Relaxed point defects in LiMgN (Pnma)

Each is one defect in a periodic cell, named by the atoms that it adds and removes. Nearby atoms may have rearranged, and its site needn't be the most stable one. Unless it was free, the lattice is the bulk crystal's, which may come from another functional.

C in place of one N atom (CLi32Mg32N31, charge +1, atomic moments summing to 1.2 μB), loosely relaxed in r2SCAN:
96
Lattice="7.1298 -6.9646 0 7.1298 6.9646 0 0 0 9.9674" pbc="T T T"
Mg 8.156 -2.6 0.108
Li 2.84 -0.929 0.084
Li 10.004 -0.869 0.134
Mg 8.15 0.865 0.089
Li 10.007 2.598 0.13
Li 2.871 2.687 0.109
Mg 8.149 4.33 0.092
N 6.278 -6.1 1.138
N 6.281 -2.614 1.143
N 6.278 4.349 1.144
N 6.248 0.867 1.151
N 2.713 -2.632 1.336
N 9.849 -2.603 1.346
N 9.83 0.868 1.341
C 2.684 0.873 1.352
Li 6.449 -4.351 2.35
Li 6.439 -0.876 2.348
Li 6.45 6.097 2.34
Mg 4.61 -2.641 2.377
Mg 11.717 0.868 2.39
Li 6.456 2.627 2.359
Mg 4.614 4.374 2.399
Mg 4.662 0.914 2.485
Li 7.793 -6.082 2.643
Li 7.799 -2.601 2.636
Mg 2.544 -1.005 2.643
Mg 9.672 -0.863 2.596
Li 7.823 0.865 2.631
Mg 9.671 2.599 2.591
Li 7.794 4.332 2.628
Mg 9.706 -4.246 2.673
N 4.42 -0.87 3.622
N 11.561 -0.864 3.634
N 11.559 2.613 3.628
N 4.444 2.641 3.67
N 7.992 -4.35 3.83
N 7.982 -0.87 3.831
N 7.99 2.611 3.833
N 7.994 6.097 3.822
Li 4.253 -2.624 4.846
Li 11.386 0.872 4.845
Mg 6.104 -4.355 4.879
Li 11.401 -2.6 4.856
Mg 6.115 -0.868 4.887
Mg 13.234 -0.864 4.884
Li 4.258 0.885 4.885
Mg 6.119 2.619 4.896
Mg 8.156 -2.605 5.09
Li 2.88 -0.868 5.135
Li 10.008 -0.869 5.122
Mg 1.028 0.879 5.073
Mg 8.153 0.87 5.083
Li 10.005 2.604 5.117
Mg 8.158 4.344 5.089
Li 2.894 2.623 5.156
N 6.275 -6.092 6.122
N 6.268 -2.611 6.124
N 6.263 0.868 6.13
N 6.274 4.358 6.13
N 2.71 -2.616 6.319
N 9.832 -2.614 6.337
N 2.697 0.87 6.328
N 9.832 0.869 6.327
Li 6.43 -4.358 7.338
Li 6.431 -0.873 7.344
Li 6.444 2.604 7.346
Li 6.437 6.088 7.334
Mg 4.586 -2.62 7.367
Mg 4.583 0.865 7.366
Mg 11.717 0.864 7.366
Mg 4.585 4.356 7.376
Li 7.829 -6.109 7.543
Mg 9.671 -4.355 7.572
Li 7.83 -2.607 7.611
Mg 2.537 -0.884 7.56
Mg 9.671 -0.867 7.577
Li 7.82 0.862 7.605
Mg 9.67 2.606 7.571
Li 7.814 4.344 7.606
N 4.425 -0.875 8.617
N 11.554 -0.876 8.619
N 4.417 2.604 8.635
N 11.56 2.609 8.615
N 7.996 -4.358 8.822
N 7.986 -0.875 8.821
N 7.983 2.599 8.818
N 7.974 6.063 8.788
Li 4.255 -2.623 9.819
Li 11.394 -2.597 9.837
Li 4.316 0.844 9.782
Li 11.387 0.867 9.817
Mg 6.099 -4.345 9.863
Mg 6.112 -0.886 9.862
Mg 13.224 -0.897 9.853
Mg 6.106 2.612 9.868
Mg 0.936 0.827 9.957

C in place of one N atom (CLi32Mg32N31, charge +3), loosely relaxed in r2SCAN:
96
Lattice="7.1298 -6.9646 0 7.1298 6.9646 0 0 0 9.9674" pbc="T T T"
Li 2.888 -0.98 0.036
Mg 8.139 -2.592 0.126
Li 9.972 -0.834 0.149
Mg 8.144 0.892 0.094
Li 9.978 2.619 0.122
Li 2.878 2.772 0.069
Mg 8.14 4.372 0.147
N 13.303 0.901 1.143
N 6.262 -2.588 1.168
C 2.989 0.894 1.177
N 6.277 0.891 1.153
N 6.253 4.364 1.174
N 2.706 -2.551 1.367
N 9.806 -2.625 1.394
N 9.79 0.887 1.379
N 1.971 0.95 1.811
Li 6.213 -4.316 2.288
Li 6.466 -0.822 2.322
Li 6.583 2.641 2.289
Mg 4.59 -2.548 2.389
Mg 11.644 0.872 2.398
Mg 4.597 4.335 2.413
Li 6.304 6.053 2.379
Li 7.734 -2.465 2.568
Mg 9.67 -0.869 2.623
Mg 4.824 0.929 2.586
Li 7.901 0.878 2.617
Mg 9.659 2.657 2.589
Li 7.501 -6.183 2.714
Li 7.717 4.381 2.698
Mg 9.639 -4.116 2.829
Mg 2.493 -1.041 2.784
N 4.44 -4.319 3.625
N 11.548 -0.868 3.643
N 4.382 -0.819 3.655
N 4.376 2.623 3.708
N 7.959 -0.874 3.835
N 7.981 2.643 3.844
N 7.92 6.1 3.874
Li 4.214 -2.605 4.841
Li 11.334 0.888 4.84
Li 11.385 -2.571 4.877
Mg 6.082 -0.856 4.891
Mg 13.193 -0.862 4.924
Li 4.243 0.882 4.929
Mg 6.109 2.642 4.903
Mg 5.982 -4.334 4.997
Mg 8.134 0.888 5.091
Li 9.958 2.628 5.126
Mg 8.132 4.37 5.143
Mg 8.151 -2.466 5.205
Li 2.955 -0.864 5.24
Li 10.041 -0.836 5.157
Mg 1.032 0.763 5.182
Li 3.031 2.623 5.315
N 6.285 -6.065 6.149
N 6.277 -2.598 6.139
N 6.24 0.883 6.126
N 6.253 4.373 6.157
N 2.71 -2.581 6.333
N 9.823 0.887 6.332
N 9.835 -2.609 6.358
N 2.691 0.887 6.374
Li 6.432 -0.838 7.347
Li 6.45 2.625 7.337
Li 6.45 -4.341 7.384
Mg 4.582 -2.596 7.384
Mg 4.582 0.889 7.402
Mg 11.698 0.894 7.391
Mg 4.586 4.367 7.407
Li 6.423 6.113 7.379
Li 7.846 -6.078 7.586
Mg 9.654 -4.337 7.625
Mg 2.535 -0.865 7.605
Mg 9.67 -0.847 7.603
Li 7.828 0.887 7.616
Mg 9.663 2.639 7.579
Li 7.808 -2.592 7.671
Li 7.794 4.367 7.662
N 4.431 -0.859 8.637
N 11.544 -0.857 8.636
N 11.545 2.639 8.62
N 4.407 2.629 8.666
N 7.987 -0.867 8.838
N 7.988 2.644 8.84
N 7.982 -4.336 8.867
N 7.988 6.115 8.866
Li 4.255 -2.614 9.834
Li 4.496 0.885 9.808
Mg 6.052 -4.285 9.859
Li 11.396 -2.567 9.856
Mg 6.125 -0.884 9.861
Mg 13.182 -0.894 9.891
Li 11.388 0.893 9.851
Mg 6.119 2.663 9.859
Mg 7.901 -6.077 9.96

C in place of one N atom (CLi32Mg32N31, atomic moments summing to 0.6 μB), loosely relaxed in r2SCAN:
96
Lattice="7.1298 -6.9646 0 7.1298 6.9646 0 0 0 9.9674" pbc="T T T"
Mg 0.955 0.829 0.045
Mg 8.164 -2.619 0.105
Li 2.872 -0.896 0.094
Li 10.01 -0.873 0.131
Mg 8.165 0.867 0.094
Li 2.924 2.643 0.137
Li 10.013 2.601 0.128
Mg 8.153 4.343 0.089
N 6.28 -2.614 1.143
N 6.308 0.87 1.148
N 13.365 0.865 1.118
N 6.277 4.351 1.142
N 2.711 -2.629 1.331
N 9.851 -2.605 1.342
C 2.695 0.877 1.335
N 9.835 0.869 1.347
Li 6.447 -4.368 2.348
Li 6.442 -0.86 2.349
Li 6.454 6.12 2.339
Mg 4.6 -2.622 2.374
Mg 4.639 0.912 2.393
Mg 11.712 0.869 2.388
Li 6.465 2.616 2.359
Mg 4.607 4.364 2.397
Li 7.866 -6.078 2.582
Mg 9.68 -4.295 2.647
Li 7.794 -2.608 2.641
Mg 2.528 -0.943 2.606
Mg 9.673 -0.873 2.59
Li 7.836 0.865 2.616
Mg 9.672 2.61 2.584
Li 7.796 4.344 2.631
N 4.419 -0.863 3.615
N 11.557 -0.866 3.637
N 11.554 2.617 3.63
N 4.443 2.637 3.659
N 7.978 -4.33 3.848
N 7.988 -0.869 3.833
N 7.997 2.612 3.835
N 7.988 6.087 3.832
Li 4.249 -2.612 4.837
Li 4.244 0.886 4.835
Li 11.393 0.873 4.848
Mg 6.103 -4.346 4.877
Li 11.398 -2.608 4.851
Mg 6.106 -0.863 4.881
Mg 13.239 -0.869 4.877
Mg 6.114 2.615 4.89
Mg 8.151 -2.604 5.092
Li 2.869 -0.866 5.118
Li 10.008 -0.871 5.115
Mg 1.016 0.88 5.057
Mg 8.153 0.87 5.079
Li 2.878 2.623 5.144
Li 10.004 2.607 5.111
Mg 8.154 4.352 5.085
N 6.266 -6.092 6.12
N 6.266 -2.606 6.123
N 6.272 0.87 6.128
N 6.271 4.356 6.128
N 2.708 -2.616 6.318
N 9.832 -2.614 6.336
N 2.694 0.87 6.322
N 9.833 0.869 6.326
Li 6.437 -4.357 7.334
Li 6.422 -0.875 7.346
Li 6.434 2.61 7.348
Li 6.435 6.089 7.328
Mg 4.589 -2.619 7.359
Mg 4.586 0.867 7.356
Mg 11.716 0.867 7.372
Mg 4.587 4.351 7.371
Li 7.825 -6.108 7.563
Mg 9.67 -4.359 7.582
Li 7.824 -2.61 7.615
Mg 2.54 -0.879 7.562
Mg 9.672 -0.871 7.573
Li 7.817 0.862 7.605
Mg 9.669 2.609 7.567
Li 7.811 4.348 7.604
N 4.447 -0.883 8.594
N 11.552 -0.877 8.612
N 4.436 2.61 8.612
N 11.554 2.613 8.609
N 7.983 -4.363 8.816
N 7.994 -0.877 8.817
N 7.992 2.603 8.812
N 7.967 6.069 8.783
Li 4.257 -2.612 9.812
Li 11.4 -2.605 9.832
Li 4.297 0.842 9.8
Li 11.407 0.867 9.84
Mg 6.096 -4.348 9.858
Mg 6.122 -0.878 9.865
Mg 13.222 -0.891 9.851
Mg 6.115 2.603 9.866

C in place of one N atom (CLi32Mg32N31, charge +2, atomic moments summing to 1.8 μB), relaxed in r2SCAN:
96
Lattice="7.1298 -6.9646 0 7.1298 6.9646 0 0 0 9.9674" pbc="T T T"
Mg 8.149 -2.599 0.105
Li 2.867 -0.953 0.068
Li 10.006 -0.868 0.125
Mg 8.158 0.869 0.078
Li 10.008 2.602 0.128
Li 2.863 2.686 0.073
Mg 8.151 4.337 0.105
N 6.269 -6.094 1.141
N 6.28 -2.61 1.145
N 6.258 0.867 1.142
N 6.279 4.351 1.145
N 2.718 -2.612 1.341
N 9.846 -2.621 1.337
N 9.83 0.868 1.342
C 2.69 0.862 1.356
Li 6.439 -4.354 2.349
Li 6.464 -0.884 2.338
Li 6.467 2.622 2.336
Li 6.438 6.093 2.348
Mg 4.616 -2.637 2.383
Mg 11.71 0.867 2.394
Mg 4.615 4.372 2.38
Mg 4.695 0.865 2.484
Li 7.775 -2.601 2.638
Mg 9.671 -0.869 2.596
Li 7.833 0.865 2.628
Mg 9.668 2.603 2.595
Li 7.781 4.336 2.636
Li 7.774 -6.096 2.65
Mg 9.673 -4.209 2.683
Mg 2.551 -1.015 2.684
N 4.427 -0.881 3.643
N 11.558 -0.875 3.63
N 4.418 2.612 3.635
N 11.555 2.612 3.63
N 7.984 -4.36 3.826
N 7.982 -0.876 3.827
N 7.979 2.61 3.827
N 7.985 6.092 3.83
Li 11.385 -2.599 4.85
Li 11.375 0.869 4.843
Mg 6.097 -4.361 4.884
Li 4.254 -2.631 4.855
Mg 6.122 -0.872 4.891
Mg 13.226 -0.865 4.887
Li 4.252 0.869 4.891
Mg 6.114 2.609 4.886
Mg 8.155 -2.608 5.092
Li 10.003 -0.871 5.12
Mg 1.027 0.87 5.077
Mg 8.156 0.867 5.079
Li 10.005 2.604 5.122
Mg 8.155 4.337 5.094
Li 2.886 -0.874 5.16
Li 2.886 2.608 5.159
N 6.278 -6.096 6.126
N 6.269 -2.613 6.125
N 6.261 0.869 6.122
N 6.269 4.352 6.123
N 2.707 -2.611 6.327
N 9.836 -2.618 6.33
N 2.697 0.869 6.33
N 9.831 0.87 6.327
Li 6.424 -4.358 7.338
Li 6.443 -0.868 7.338
Li 6.451 2.604 7.336
Li 6.433 6.096 7.339
Mg 4.587 -2.617 7.373
Mg 4.585 0.869 7.366
Mg 11.718 0.869 7.365
Mg 4.586 4.358 7.369
Li 7.837 -6.097 7.543
Mg 9.671 -4.354 7.562
Li 7.832 -2.603 7.609
Mg 2.542 -0.873 7.567
Mg 9.671 -0.867 7.573
Li 7.827 0.866 7.6
Mg 9.672 2.609 7.572
Li 7.825 4.348 7.611
N 4.419 -0.867 8.629
N 11.56 -0.876 8.616
N 4.42 2.608 8.629
N 11.558 2.612 8.616
N 7.993 -4.346 8.817
N 7.988 -0.875 8.819
N 7.988 2.61 8.818
N 7.999 6.089 8.825
Li 4.269 -2.623 9.827
Li 11.398 -2.601 9.826
Li 4.364 0.867 9.79
Li 11.382 0.868 9.812
Mg 6.086 -4.328 9.865
Mg 6.114 -0.887 9.858
Mg 13.221 -0.895 9.867
Mg 6.118 2.627 9.858
Mg 0.905 0.873 9.964

C in place of one N atom (CLi64Mg64N63, charge -1), relaxed in r2SCAN:
192
Lattice="0 13.9293 0 -7.1298 6.9646 -9.9674 -7.1298 6.9646 9.9674" pbc="T T T"
Li -7.792 9.554 -7.635
Li -7.82 13.056 -7.619
Li -7.819 16.546 -7.619
Li -7.79 20.048 -7.635
Li -6.355 7.835 -7.412
Li -6.425 11.317 -7.351
Li -6.424 18.281 -7.351
Li -6.434 14.799 -7.347
N -6.272 9.601 -6.121
N -6.265 13.065 -6.136
N -6.265 16.535 -6.136
N -6.272 19.998 -6.12
Mg -8.144 9.58 -5.099
Li -9.999 11.316 -5.128
Mg -8.149 13.059 -5.089
Li -9.999 14.801 -5.131
Mg -8.149 16.541 -5.09
Li -9.999 18.286 -5.128
Mg -8.144 20.019 -5.099
Li -9.994 21.766 -5.126
Li -4.254 6.087 -4.865
Mg -6.104 7.835 -4.924
Li -4.254 9.582 -4.866
Mg -6.107 11.321 -4.891
Li -4.252 13.059 -4.86
Mg -6.106 14.8 -4.89
Li -4.252 16.54 -4.86
Mg -6.107 18.28 -4.891
N -7.992 7.836 -3.851
N -7.992 14.801 -3.851
N -7.992 11.32 -3.847
N -7.992 18.281 -3.846
N -11.555 14.801 -3.652
N -4.427 4.349 -3.643
N -4.431 7.836 -3.648
N -11.552 11.317 -3.649
N -4.427 11.323 -3.643
N -4.425 14.801 -3.647
N -11.552 18.284 -3.649
N -11.554 21.765 -3.643
Mg -2.541 4.351 -2.604
Mg -2.542 7.835 -2.613
Li -7.822 9.577 -2.641
Mg -9.669 11.315 -2.605
Mg -2.541 11.319 -2.604
Li -7.842 13.057 -2.621
Mg -9.671 14.8 -2.608
Mg -2.541 14.8 -2.599
Li -7.841 16.545 -2.622
Mg -9.669 18.284 -2.606
Li -7.823 20.025 -2.64
Mg -9.67 21.764 -2.604
Mg -4.587 6.093 -2.408
Li -6.428 7.835 -2.386
Mg -4.587 9.579 -2.408
Li -6.437 11.322 -2.366
Mg -11.72 13.061 -2.392
Mg -4.589 13.061 -2.401
Li -6.443 14.799 -2.362
Mg -11.72 16.54 -2.391
Mg -4.589 16.54 -2.401
Li -6.437 18.276 -2.366
Mg -11.716 20.022 -2.4
Mg -11.715 23.508 -2.4
N -2.7 6.095 -1.359
N -2.7 9.575 -1.359
N -9.808 13.048 -1.385
N -2.711 13.055 -1.361
N -2.711 16.544 -1.361
N -9.809 16.552 -1.385
N -9.827 20.026 -1.36
N -9.828 23.502 -1.36
N -6.264 9.578 -1.157
N -6.266 13.06 -1.153
N -6.266 16.539 -1.154
N -13.395 20.026 -1.156
N -6.264 20.021 -1.156
N -13.395 23.502 -1.156
Li -10.036 14.799 -0.174
Mg -1.028 2.615 -0.124
Li -2.872 4.356 -0.145
Mg -1.016 6.091 -0.11
Li -2.866 7.836 -0.149
Mg -8.151 9.58 -0.112
Mg -1.016 9.579 -0.111
Li -10.002 11.32 -0.147
Li -2.871 11.318 -0.145
Mg -8.158 13.074 -0.094
Mg -1.026 13.056 -0.123
Li -2.851 14.801 -0.13
Mg -8.159 16.525 -0.094
Li -10 18.285 -0.147
Mg -8.15 20.021 -0.112
Li -10.001 21.765 -0.147
Li -4.259 6.093 0.121
Mg -6.107 7.836 0.083
Li -4.258 9.577 0.121
Mg -6.108 11.325 0.091
Li -11.378 13.055 0.142
Li -4.252 13.063 0.124
Mg -13.246 14.802 0.051
Mg -6.099 14.8 0.097
Li -11.368 16.545 0.143
Li -4.252 16.536 0.124
Mg -13.229 18.27 0.086
Mg -6.108 18.275 0.092
Li -11.387 20.024 0.131
Mg -13.233 21.765 0.091
Li -11.386 23.504 0.131
Mg -13.23 25.259 0.086
N -0.859 4.354 1.132
N -7.989 7.836 1.133
N -0.862 7.836 1.136
N -7.987 11.316 1.138
N -0.859 11.318 1.132
N -0.909 14.801 1.101
N -7.987 18.285 1.138
N -7.939 14.8 1.16
N -4.423 4.353 1.337
N -4.426 7.836 1.336
N -4.423 11.319 1.337
C -11.567 14.8 1.321
N -4.422 14.8 1.342
N -11.551 18.325 1.335
N -11.554 21.765 1.337
N -11.552 25.205 1.335
Li -7.824 9.579 2.346
Li -7.824 20.022 2.346
Mg -2.531 4.342 2.383
Mg -2.539 7.835 2.381
Mg -9.672 11.318 2.384
Mg -2.53 11.329 2.383
Li -7.828 13.065 2.367
Mg -9.676 14.799 2.363
Mg -2.54 14.799 2.381
Li -7.828 16.537 2.367
Mg -9.672 18.281 2.384
Mg -9.669 21.764 2.382
Mg -4.582 6.09 2.582
Li -6.43 7.835 2.612
Mg -4.582 9.581 2.582
Li -6.436 11.321 2.62
Mg -11.71 13.054 2.582
Mg -4.585 13.061 2.584
Li -6.427 14.799 2.618
Mg -11.71 16.547 2.582
Mg -4.585 16.54 2.584
Li -6.436 18.277 2.62
Mg -11.714 20.03 2.582
Mg -11.714 23.501 2.582
N -2.698 6.092 3.625
N -2.698 9.578 3.624
N -2.705 13.06 3.633
N -2.705 16.54 3.632
N -9.827 20.03 3.629
N -9.827 23.498 3.628
N -9.806 13.031 3.656
N -9.806 16.568 3.656
N -6.263 9.576 3.826
N -6.255 13.057 3.839
N -6.255 16.543 3.839
N -6.263 20.023 3.827
Li -9.99 11.321 4.839
Li -10.008 14.801 4.812
Li -9.99 18.282 4.839
Li -9.992 21.766 4.84
Mg -8.15 9.578 4.871
Mg -8.145 13.057 4.886
Mg -8.145 16.543 4.886
Mg -8.15 20.022 4.871
Li -4.252 6.093 5.115
Mg -6.106 7.836 5.07
Li -4.252 9.576 5.116
Mg -6.102 11.316 5.078
Li -4.257 13.059 5.109
Mg -6.101 14.8 5.078
Li -4.257 16.539 5.109
Mg -6.102 18.284 5.078
N -7.998 7.836 6.107
N -7.988 11.317 6.121
N -7.977 14.8 6.131
N -7.988 18.285 6.121
Li -7.825 9.584 7.321
Li -7.821 13.061 7.337
Li -7.82 16.541 7.337
Li -7.826 20.018 7.322
Li -6.45 7.835 7.578
Li -6.443 11.315 7.597
Li -6.43 14.799 7.603
Li -6.441 18.283 7.597
N -6.31 9.597 8.76
N -6.308 20.002 8.762
